Relaxed structures: Lu3Ta on amorphous HfO2

The learned potential PET-MAD made the oxide and the electrode by melting and quenching. DFT then relaxed the atoms toward forces of 0.1 eV/Å.

A periodic stack of oxide and electrode (Hf42Lu34O84Ta11), relaxed in r2SCAN:
171
Lattice="10.5 0 0 0 10.5 0 0 0 25.2747" pbc="T T T"
O 6.118 4.908 0.14
O 9.603 0.235 0.211
Hf 8.151 5.352 0.186
O 6.783 0.793 0.253
O 4.01 3.477 0.31
O 1.386 6.006 0.384
Hf 2.928 1.725 0.483
Hf 6.149 2.809 0.894
O 8.09 3.446 1.054
O 4.109 8.553 1.101
O 1.426 8.49 1.2
Hf 5.325 10.199 1.162
O 3.732 6.089 1.309
Hf 5.614 6.822 1.286
O 9.717 5.39 1.433
O 9.388 8.239 1.407
O 6.794 8.79 1.36
O 4.628 1.583 1.828
O 1.93 2.929 1.821
Hf 0.004 9.963 1.848
O 2.202 0.331 1.87
Hf 10.348 3.498 1.905
O 7.405 6.066 2.085
Hf 0.455 6.827 2.158
O 5.433 4.15 2.427
Hf 3.377 4.414 2.369
O 10.261 1.439 2.607
O 6.868 2.035 2.97
Hf 7.873 8.022 2.99
O 8.655 10.024 2.999
O 1.124 5.022 3.057
Hf 3.043 9.214 3.079
O 5.011 10.031 3.138
O 5.707 7.406 3.268
O 2.115 7.406 3.362
Hf 1.659 1.621 3.609
Hf 7.085 4.319 3.566
O 9.005 3.468 3.739
O 9.578 7.128 3.782
O 0.929 9.77 3.769
Hf 8.506 1.292 3.915
O 3.378 2.889 4.016
Hf 5.059 1.417 4.134
O 3.8 5.383 4.105
O 3.111 0.365 4.45
Hf 0.427 4.06 4.794
O 7.198 5.849 4.796
O 7.515 8.438 4.932
O 3.785 8.402 5.05
O 5.917 3.482 5.075
Hf 2.652 6.693 5.167
O 6.89 0.961 5.33
O 0.754 2.197 5.435
Hf 5.749 7.339 5.36
O 9.413 0.361 5.628
Hf 4.053 3.983 5.744
Hf 0.384 9.312 5.676
Hf 8.816 6.75 5.821
O 0.788 7.274 5.842
O 2.007 4.816 5.913
O 9.626 4.925 6.062
O 4.325 1.79 6.307
Hf 3.995 10.205 6.34
O 4.403 6.057 6.396
Hf 7.694 9.911 6.56
O 5.665 9.051 6.654
O 1.867 9.922 6.742
O 9.31 8.571 6.777
O 7.111 6.905 7.08
Lu 6.344 2.228 7.333
Lu 9.998 1.845 7.373
Lu 0.681 5.751 7.595
Lu 7.502 5.396 8.611
Lu 3.916 5.815 8.626
Lu 2.881 2.411 8.752
Lu 5.798 8.619 8.829
Lu 2.063 9.49 8.932
Lu 9.271 8.081 8.963
Ta 8.053 0.259 9.359
Ta 5.474 3.616 9.91
Ta 8.205 2.741 9.97
Ta 0.074 1.28 10.244
Lu 0.126 4.245 10.208
Ta 1.409 6.819 10.303
Lu 5.415 0.869 10.478
Ta 5.551 5.909 11.226
Lu 2.99 4.393 11.444
Lu 0.221 9.211 11.539
Lu 8.187 5.227 11.928
Lu 7.063 8.433 11.864
Lu 2.616 1.057 12.013
Lu 3.504 7.923 12.192
Lu 8.331 0.983 12.635
Lu 0.307 3.008 13.148
Lu 5.676 3.227 13.148
Lu 0.42 6.477 13.173
Ta 5.728 6.509 13.993
Lu 5.242 10.278 14.156
Lu 1.263 9.657 14.46
Lu 3.031 4.98 14.608
Lu 8.394 8.325 14.918
Ta 3.122 1.863 14.975
Lu 8.346 4.526 15.289
Ta 3.789 7.826 15.352
Ta 7.763 0.904 15.684
Lu 0.246 1.725 16.115
Ta 5.463 2.164 16.085
Lu 0.96 7.08 16.566
Lu 5.349 5.532 16.884
Lu 6.033 9.292 17.188
Lu 2.801 10.257 17.192
O 8.497 4.568 17.412
Lu 3.078 3.14 17.823
Lu 9.203 9.773 17.881
Lu 7.955 2.568 18.028
Hf 8.351 6.321 18.356
O 10.473 6.615 18.414
O 7.516 8.262 18.762
O 2.656 1.027 18.928
O 6.402 5.588 18.92
O 5.16 9.792 19.189
Hf 0.811 1.918 19.521
O 1.413 3.917 19.512
O 9.34 2.072 19.72
O 3.981 2.953 19.948
Hf 5.737 4.049 20.005
Hf 4.235 0.809 20.186
Hf 0.642 5.906 20.164
O 9.048 5.644 20.345
Hf 6.653 9.053 20.418
O 8.629 10.028 20.455
O 2.64 6.016 20.701
O 2.873 9.687 20.979
O 7.296 3.362 21.061
O 0.647 7.759 21.158
Hf 8.175 1.449 21.268
O 1.86 1.981 21.346
Hf 2.672 3.911 21.334
O 6.312 0.434 21.352
O 5.049 7.952 21.532
O 4.656 4.468 21.78
Hf 2.929 7.776 21.77
O 7.754 7.956 21.766
O 0.54 4.72 21.909
Hf 9.675 8.902 21.919
Hf 8.664 4.633 22.055
O 4.161 1.153 22.268
O 0.216 0.123 22.402
O 9.273 2.733 22.537
Hf 2.352 0.284 22.66
O 6.923 5.39 22.857
Hf 6.29 7.31 23.093
O 8.153 0.559 23.228
O 2.033 6.616 23.325
O 2.716 3.972 23.402
Hf 5.867 0.76 23.459
O 2.73 8.953 23.515
Hf 4.798 4.455 23.828
O 9.413 5.348 23.843
O 9.43 8.499 23.788
O 6.284 9.262 23.919
Hf 10.066 1.481 23.955
O 5.961 2.738 23.978
Hf 0.952 4.956 23.953
O 4.595 6.623 24.121
O 1.597 1.174 24.332
O 4.244 0.482 24.773
O 7.305 7.169 24.918
O 0.148 3.197 25.024
Hf 8.109 9.291 24.997
Hf 2.719 7.467 25.098

A periodic stack of oxide and electrode (Hf42Lu34O84Ta11), relaxed in r2SCAN:
171
Lattice="10.5 0 0 0 10.5 0 0 0 24.8364" pbc="T T T"
O 4.556 9.44 0.112
Hf 0.891 0.301 0.186
O 5.17 3.59 0.2
O 2.908 4.327 0.271
Hf 0.89 4.064 0.355
O 9.552 8.136 0.449
O 9.359 0.895 0.477
O 6.686 5.458 0.549
Hf 4.576 5.538 0.728
O 3.151 7.127 0.729
Hf 7.997 3.94 0.934
Hf 7.632 7.264 0.986
O 5.548 1.208 1.246
Hf 3.731 2.483 1.152
Hf 0.958 7.414 1.173
O 9.928 3.261 1.801
O 8.759 5.715 1.843
O 5.573 7.281 1.777
O 1.88 2.875 1.928
Hf 4.147 8.737 1.981
O 0.98 5.429 2.119
O 0.64 0.363 2.221
O 2.214 8.888 2.262
Hf 9.326 1.248 2.522
O 7.553 2.675 2.463
O 4.693 5.031 2.792
O 7.729 0.128 3.035
O 0.054 7.89 2.976
O 4.204 2.341 3.132
O 7.705 7.817 3.056
Hf 6.052 1.373 3.241
O 5.009 10.022 3.216
Hf 0.873 3.812 3.38
Hf 9.28 6.54 3.661
Hf 5.753 6.596 3.802
Hf 1.167 9.499 3.841
O 4.01 7.763 3.995
O 9.715 2.326 4.323
O 9.836 10.249 4.43
Hf 4.03 3.887 4.507
O 7.424 5.552 4.47
O 9.976 4.858 4.554
O 2.266 5.105 4.595
O 6.121 2.947 4.723
Hf 7.882 9.346 4.704
O 2.777 10.402 4.743
O 1.9 2.744 4.886
Hf 8.132 3.668 4.954
O 6.292 0.259 5.229
O 1.412 8.047 5.302
O 6.315 8.082 5.273
Hf 4.609 9.459 5.261
O 4.785 5.618 5.354
O 8.973 7.637 5.418
Hf 2.901 6.737 5.696
Hf 9.732 1.193 6.185
Hf 2.46 1.368 6.273
O 4.11 2.892 6.35
O 7.894 2.143 6.36
Lu 0.725 4.399 6.452
O 0.887 0.103 6.685
Hf 5.879 1.805 6.712
Lu 7.418 6.376 6.665
O 4.022 8.107 6.724
O 8.584 9.984 6.662
O 4.261 0.362 6.8
Lu 10.436 8.517 6.832
Lu 8.435 3.506 8.12
Lu 3.956 3.861 8.333
Lu 4.637 7.191 8.603
Lu 7.727 9.995 8.812
Lu 4.194 10.466 8.938
Lu 0.843 2.545 9.091
Lu 1.613 6.021 9.283
Lu 9.065 6.859 9.548
Ta 6.575 5.045 9.699
Ta 6.148 2.149 9.895
Lu 0.409 9.737 10.238
Ta 8.887 1.571 10.56
Lu 3.082 1.744 11.282
Lu 6.422 7.705 11.294
Lu 9.075 4.364 11.421
Lu 4.427 4.957 11.493
Lu 3.219 8.33 11.562
Ta 5.566 0.109 11.667
Ta 8.348 10.026 12.138
Lu 1.514 5.713 12.654
Lu 0.269 2.109 12.999
Lu 9.29 7.442 12.999
Lu 7.266 2.125 13.086
Ta 0.609 9.65 13.175
Lu 6.912 5.36 13.838
Lu 3.39 10.238 13.984
Lu 4.216 2.953 14.216
Lu 6.258 8.988 14.212
Ta 9.686 5.078 14.86
Lu 4.116 6.335 14.883
Ta 9.287 10.21 15.005
Ta 1.627 4.261 15.197
Ta 9.181 2.562 15.491
Lu 0.971 7.681 15.491
Lu 1.34 1.188 15.941
Lu 6.735 0.86 16.468
Lu 8.13 7.641 16.607
Lu 7.359 4.234 17.132
Lu 3.731 3.796 17.291
Ta 0.104 4.205 17.442
Lu 3.919 9.065 17.431
O 1.929 8.109 17.564
O 0.995 0.431 17.983
O 3.738 5.779 18.09
Lu 9.423 1.534 18.218
Hf 0.226 9.059 18.429
Hf 1.77 6.219 18.578
O 7.379 0.916 18.721
O 8.526 8.28 18.725
O 3.638 2.551 18.932
O 8.76 4.073 18.925
O 0.643 2.757 18.969
O 6.062 4.108 19.006
Hf 5.453 6.203 19.019
O 4.697 8.135 19.228
Hf 9.156 6.295 19.25
Hf 2.203 1.287 19.456
Hf 5.418 1.621 19.507
O 0.419 7.441 19.719
O 2.071 9.65 20.024
Hf 7.857 9.672 20.043
O 9.871 10.044 20.246
O 2.144 5.049 20.252
O 7.197 6.196 20.303
O 5.984 10.335 20.495
Hf 7.544 4.054 20.621
Hf 0.416 3.846 20.705
Hf 4.17 9.506 20.718
O 3.826 1.069 20.898
O 4.731 5.961 20.964
O 9.431 5.301 21.121
O 6.311 2.543 21.17
O 1.488 2.039 21.262
O 9.146 2.778 21.511
O 7.643 8.468 21.65
Hf 0.962 9.074 21.673
Hf 3.018 5.431 22.01
O 2.334 7.405 22.138
Hf 6.31 6.828 22.157
O 4.991 8.47 22.306
O 6.801 4.771 22.438
O 10.148 7.765 22.45
O 3.747 3.508 22.515
O 1.075 4.648 22.541
O 2.714 9.954 22.519
Hf 2.891 1.602 22.692
O 7.826 0.291 23.064
Hf 5.718 3.189 23.079
Hf 9.816 5.867 23.064
O 10.382 10.335 23.072
O 4.941 1.27 23.274
Hf 9.186 1.847 23.337
Hf 8.724 8.952 23.447
O 4.546 6.297 23.557
O 7.982 6.84 23.609
Hf 3.421 8.23 23.728
O 0.737 2.181 23.984
O 7.371 2.48 24.225
O 9.37 4.092 24.201
Hf 6.178 0.269 24.456
O 0.663 6.04 24.541
O 1.565 8.905 24.59
O 2.792 1.13 24.827
O 7.14 9.004 24.825

A periodic stack of oxide and electrode (Hf42Lu34O84Ta11), relaxed in r2SCAN:
171
Lattice="10.5 0 0 0 10.5 0 0 0 24.9699" pbc="T T T"
Hf 8.168 9.698 0.211
O 1.672 0.743 0.443
Hf 5.243 7.037 0.363
O 4.385 0.466 0.715
O 9.522 8.218 0.923
O 6.603 8.722 1.025
O 6.989 0.885 1.064
O 6.775 5.809 1.153
O 1.143 5.929 1.253
O 2.399 3.735 1.446
O 1.62 8.865 1.43
O 10.067 2.293 1.538
O 5.338 3.178 1.547
O 3.898 5.844 1.588
O 4.199 8.445 1.565
O 9.094 4.859 1.716
O 8.921 10.262 2.13
Hf 0.467 3.982 2.193
Hf 5.543 10.056 2.249
Hf 2.543 7.276 2.316
Hf 1.795 0.465 2.445
Hf 8.23 1.632 2.558
Hf 4.1 4.076 2.767
Hf 7.425 5.371 2.983
Hf 9.706 8.51 2.951
O 3.574 10.483 3.206
O 1.586 2.211 3.316
O 6.539 0.987 3.489
O 8.33 7.011 3.635
O 0.73 7.183 3.568
O 0.59 9.93 3.628
O 7.962 3.521 3.667
O 5.463 5.321 3.716
O 3.505 7.702 4.057
O 0.154 4.142 4.18
O 2.605 5.04 4.163
O 5.855 9.233 4.16
O 8.987 1.197 4.417
O 4.03 2.82 4.374
O 8.819 9.227 4.742
Hf 3.954 9.566 5.031
Hf 2.051 3.086 5.112
Hf 0.871 5.963 5.206
Hf 7.188 0.12 5.276
Hf 9.132 3.034 5.363
Hf 4.367 6.37 5.37
Hf 0.015 10.421 5.557
O 0.452 1.913 5.803
O 9.371 5.69 5.821
Hf 8.191 7.469 5.797
O 6.387 6.585 5.939
O 2.105 9.887 5.872
O 7.106 2.184 6.023
O 5.055 0.491 6.071
Hf 5.078 2.582 6.132
O 4.559 4.607 6.424
O 2.44 6.487 6.418
O 4.289 8.208 6.516
O 1.146 4.291 6.632
O 2.984 2.305 6.759
O 7.28 9.107 6.778
Lu 1.963 8.396 7.453
Lu 6.422 5.152 7.666
Lu 9.775 5.266 7.939
Lu 0.609 2.232 8.006
Lu 2.957 4.719 8.123
Lu 5.712 8.365 8.1
Lu 7.821 2.01 8.187
Lu 3.724 0.841 8.258
Lu 9.11 9.445 8.252
Ta 5.263 2.977 9.701
Lu 8.051 7.154 10.041
Ta 0.891 10.43 9.977
Ta 7.732 4.221 10.192
Ta 5.247 5.681 10.166
Lu 1.021 7.256 10.568
Ta 2.728 1.958 10.795
Lu 0.483 4.11 10.815
Lu 6.456 0.131 10.854
Lu 3.539 9.254 10.895
Ta 3.183 4.857 11.496
Lu 9.125 1.857 11.739
Lu 9.467 9.005 12.338
Ta 8.702 5.34 12.435
Lu 5.893 3.759 12.454
Ta 1.438 0.205 12.636
Lu 5.955 7.156 12.562
Lu 4.3 1.047 13.363
Lu 1.768 3.119 13.601
Lu 0.795 6.266 13.808
Lu 7.052 9.691 14.129
Lu 3.467 8.588 14.291
Ta 9.957 1.102 14.437
Lu 4.106 5.249 14.584
Lu 7.218 2.311 14.741
Ta 9.604 3.836 14.768
Ta 7.34 5.523 14.791
Lu 9.902 8.93 15.884
Lu 1.96 0.491 16.047
Lu 5.666 7.353 16.433
Lu 1.958 7.117 16.808
Lu 1.607 3.846 16.944
Lu 9.305 5.844 17.029
Lu 5.769 0.324 17.079
Lu 5.445 3.865 17.292
Lu 9.395 1.716 17.439
O 1.287 1.837 17.857
O 10.301 7.859 17.957
O 7.345 0.919 18.587
O 3.211 3.785 18.595
Hf 1.036 9.498 18.726
O 6.453 8.8 18.819
Hf 3.119 1.659 18.867
O 2.327 7.667 18.926
O 6.693 3.673 19.034
Hf 4.126 8.812 19.006
O 9.822 0.139 19.061
O 4.711 0.253 19.072
O 8.65 5.731 19.067
O 4.803 6.776 19.201
O 9.493 2.875 19.335
Hf 6.842 6.893 19.472
Hf 3.102 5.575 19.596
Hf 5.94 1.919 19.821
Hf 10.447 6.811 19.844
Hf 8.013 9.933 19.861
O 1.756 0.515 20.226
Hf 8.262 4.136 20.367
O 8.565 7.953 20.361
Hf 0.006 1.675 20.621
O 4.091 2.075 20.715
O 0.671 8.576 20.688
O 1.421 5.729 20.756
O 6.577 0.316 21.096
O 1.485 3.097 21.124
O 6.874 5.579 21.073
O 3.69 9.039 21.075
O 4.111 4.907 21.241
O 9.026 0.49 21.391
O 6.796 2.982 21.505
O 9.482 5.643 21.467
O 6.32 8.058 21.577
O 9.424 3.023 21.907
Hf 1.885 9.662 21.86
Hf 0.548 4.532 22.327
Hf 5.306 9.565 22.317
Hf 2.938 2.155 22.353
Hf 8.06 7.136 22.388
Hf 5.544 4.623 22.514
O 1.019 1.026 22.634
Hf 7.82 1.538 22.648
O 3.457 0.205 23.008
O 4.583 2.886 23.368
O 8.253 8.804 23.405
O 1.397 5.934 23.517
O 6.359 0.486 23.591
O 6.887 5.945 23.564
O 1.935 3.379 23.685
O 1.497 8.809 23.651
O 4.71 8.5 23.935
O 4.463 5.549 24.045
O 9.372 6.414 23.965
O 9.102 0.912 24.195
O 7.215 3.181 24.162
O 10.047 3.841 24.291
Hf 0.309 1.916 24.463
Hf 8.306 4.897 24.803
Hf 0.56 7.375 24.771
Hf 5.574 1.988 24.948
Hf 2.677 5.111 24.861
Hf 3.107 9.452 24.898
